Relaxed structures: P-3m1 CaZn2As2(0001) on P63mc CdSe(10-10)

2 cells of CaZn2As2(0001) on 1 of CdSe(10-10), with [11-20] along [1-210]; the film is strained by +4.7% and −1.6% in the plane and −0.6% along its normal. The learned potential PET-MAD placed the film on the substrate, for up to three pairs of terminations. DFT then relaxed up to 6 Å on each side of the interface, with the rest of the substrate held and the rest of the film rigid, and the same atoms of each slab alone.

The interface (16 As, 8 Ca, 12 Cd, 12 Se and 16 Zn atoms), relaxed in r2SCAN+rVV10:
64
Lattice="4.3285 0 0 0 7.0487 0 0 0 61.44" pbc="T T F"
Se 2.163 4.154 6.762
Cd 2.167 6.536 7.599
Cd 0 3.524 8.11
Se 0.001 0.805 8.23
Se 4.328 4.354 10.664
Cd 0.001 7.003 10.749
Se 2.164 0.87 11.942
Cd 2.164 3.523 11.942
Se 2.164 4.394 14.441
Cd 2.164 7.047 14.441
Se 0 0.87 15.69
Cd 0 3.523 15.69
Se 0 4.394 18.189
Cd 0 7.047 18.189
Se 2.164 0.87 19.439
Cd 2.164 3.523 19.439
Se 2.164 4.394 21.938
Cd 2.164 7.047 21.938
Se 4.327 0.891 23.137
Cd 0.001 3.536 23.195
Cd 4.325 0.026 25.619
Se 4.314 4.424 25.715
Se 2.157 0.949 26.787
Cd 2.147 3.626 27.03
Zn 2.159 0.121 29.08
Zn 4.321 3.44 29.474
As 2.154 4.686 29.593
As 4.32 1.115 29.976
Ca 4.326 5.855 31.649
Ca 2.153 2.26 31.688
As 4.316 3.461 33.447
As 2.152 6.961 33.459
Zn 4.316 1.066 34.202
Zn 2.152 4.59 34.202
Zn 4.322 3.47 36.016
Zn 2.158 6.994 36.016
As 4.319 1.095 36.777
As 2.155 4.619 36.777
Ca 2.155 2.267 38.568
Ca 4.32 5.791 38.568
As 4.318 3.442 40.364
As 2.154 6.966 40.364
Zn 4.316 1.066 41.121
Zn 2.152 4.59 41.121
Zn 4.322 3.47 42.935
Zn 2.158 6.994 42.935
As 4.319 1.095 43.696
As 2.155 4.619 43.696
Ca 2.155 2.267 45.487
Ca 4.32 5.791 45.487
As 4.318 3.442 47.283
As 2.154 6.966 47.283
Zn 4.316 1.066 48.041
Zn 2.152 4.59 48.041
Zn 4.322 3.47 49.855
Zn 2.158 6.994 49.855
As 4.319 1.086 50.608
As 2.155 4.611 50.608
Ca 2.155 2.243 52.394
Ca 4.32 5.767 52.394
As 4.316 3.442 54.334
As 2.151 6.966 54.334
Zn 4.316 1.055 54.678
Zn 2.152 4.579 54.678

The strained slab of P-3m1 CaZn2As2(0001) alone (16 As, 8 Ca and 16 Zn atoms), relaxed in r2SCAN+rVV10:
40
Lattice="4.3285 0 0 0 7.0487 0 0 0 38.4" pbc="T T F"
Zn 4.316 3.481 6.552
Zn 2.151 7.005 6.551
As 4.31 1.097 6.899
As 2.146 4.621 6.9
Ca 2.15 2.297 8.835
Ca 4.313 5.821 8.834
As 4.315 3.45 10.623
As 2.151 6.974 10.623
Zn 4.316 1.066 11.374
Zn 2.152 4.59 11.374
Zn 4.322 3.47 13.188
Zn 2.158 6.994 13.188
As 4.319 1.095 13.948
As 2.155 4.619 13.948
Ca 2.155 2.267 15.74
Ca 4.32 5.791 15.74
As 4.318 3.442 17.535
As 2.154 6.966 17.535
Zn 4.316 1.066 18.293
Zn 2.152 4.59 18.293
Zn 4.322 3.47 20.107
Zn 2.158 6.994 20.107
As 4.319 1.095 20.868
As 2.155 4.619 20.868
Ca 2.155 2.267 22.659
Ca 4.32 5.791 22.659
As 4.318 3.442 24.454
As 2.154 6.966 24.454
Zn 4.316 1.066 25.212
Zn 2.152 4.59 25.212
Zn 4.322 3.47 27.026
Zn 2.158 6.994 27.026
As 4.319 1.086 27.78
As 2.155 4.611 27.78
Ca 2.155 2.243 29.566
Ca 4.32 5.767 29.566
As 4.316 3.442 31.505
As 2.151 6.966 31.505
Zn 4.316 1.055 31.849
Zn 2.152 4.579 31.849
